Relaxed surfaces of MnNi3Pt4 (I4/mmm)

Miller indices refer to the conventional cell with roughly a = 5.5 Å, c = 7.2 Å. A slab's termination, or an adsorbate's site, needn't be the most stable one. Unless it was free, the lattice is the bulk crystal's, which may come from another functional.

A (101) slab (3 Mn, 9 Ni and 12 Pt atoms, net moment 24.9 μB), relaxed in r2SCAN with the first 8 atoms held:
24
Lattice="5.2978 0 0 2.4938 4.6741 0 0 0 25.1824" pbc="T T F"
Ni 1.712 1.027 11.501
Pt 4.361 1.027 11.501
Pt 2.959 3.364 11.501
Mn 5.608 3.364 11.501
Ni 3.114 1.868 13.681
Pt 5.763 1.868 13.681
Pt 4.361 4.205 13.681
Ni 7.01 4.205 13.681
Mn 2.749 1.649 6.988
Pt 5.374 1.631 7.197
Pt 3.969 3.974 7.197
Ni 6.677 4.005 7.213
Ni 0.312 0.187 9.335
Pt 2.963 0.202 9.32
Pt 1.573 2.519 9.32
Ni 4.208 2.524 9.33
Pt 3.268 0.376 15.835
Pt 1.871 2.706 15.835
Mn 0.615 0.369 15.888
Ni 4.52 2.712 15.876
Ni 2.034 1.22 17.988
Pt 4.7 1.239 18.031
Pt 3.306 3.563 18.031
Ni 5.919 3.551 17.98

A (110) slab (3 Mn, 9 Ni and 12 Pt atoms, net moment 25.1 μB), relaxed in r2SCAN with the first 8 atoms held:
24
Lattice="5.2978 0 0 -0.3101 5.2887 0 0 0 23.9154" pbc="T T F"
Pt 1.247 1.322 10.994
Ni 3.896 1.322 10.994
Ni 1.092 3.967 10.994
Pt 3.741 3.967 10.994
Mn 0 0 12.921
Pt 2.649 0 12.921
Pt -0.155 2.644 12.921
Ni 2.494 2.644 12.921
Pt 1.266 1.342 7.171
Pt 3.722 3.947 7.171
Ni 3.922 1.297 7.253
Ni 1.066 3.991 7.253
Ni 0 0 9.021
Mn 2.494 2.644 9.044
Pt 2.649 0 9.071
Pt -0.155 2.644 9.071
Pt 1.262 1.339 14.845
Pt 3.725 3.95 14.845
Ni 3.897 1.321 14.862
Ni 1.09 3.968 14.862
Ni 0 0 16.64
Pt 2.649 0 16.732
Pt -0.155 2.644 16.732
Mn 2.494 2.644 16.922

A (213) slab (6 Mn, 18 Ni and 24 Pt atoms, net moment 50.4 μB), relaxed in r2SCAN with the first 16 atoms held:
48
Lattice="5.2978 0 0 -2.4938 11.861 0 0 0 23.7319" pbc="T T F"
Ni 1.712 3.352 10.577
Pt 4.361 3.352 10.577
Pt 0.465 9.283 10.577
Ni 3.114 9.283 10.577
Pt 0.465 5.526 11.436
Mn 3.114 5.526 11.436
Ni -0.782 11.456 11.436
Pt 1.867 11.456 11.436
Pt 0.465 1.769 12.296
Ni 3.114 1.769 12.296
Ni -0.782 7.699 12.296
Pt 1.867 7.699 12.296
Ni -0.782 3.942 13.155
Pt 1.867 3.942 13.155
Pt -2.029 9.872 13.155
Mn 0.62 9.872 13.155
Pt 0.109 0.616 7.241
Ni 2.868 0.641 7.347
Ni -1.052 6.512 7.324
Pt 1.512 6.511 7.284
Mn 0.335 8.736 7.849
Ni 4.224 2.733 8.022
Pt 1.542 2.775 8.015
Pt 2.955 8.678 8.028
Ni 0.296 4.884 8.829
Pt 2.968 4.855 8.803
Pt -0.942 10.808 8.81
Ni 1.721 10.82 8.803
Mn 0.328 1.165 9.712
Pt 2.963 1.151 9.749
Pt -0.915 7.091 9.729
Ni 1.733 7.11 9.724
Pt 1.869 0.223 13.979
Ni 4.501 0.209 14.001
Ni 0.594 6.145 13.988
Pt 3.254 6.161 14.021
Ni 2.039 8.346 14.923
Mn 0.614 2.39 14.978
Pt 3.236 2.423 14.975
Pt -0.655 8.355 14.953
Pt -0.606 4.566 15.696
Ni 2.001 4.593 15.688
Pt 0.808 10.44 15.704
Ni -1.879 10.502 15.692
Ni 1.971 0.648 16.429
Pt 0.836 6.697 16.442
Pt 4.698 0.704 16.486
Mn 3.411 6.734 16.631
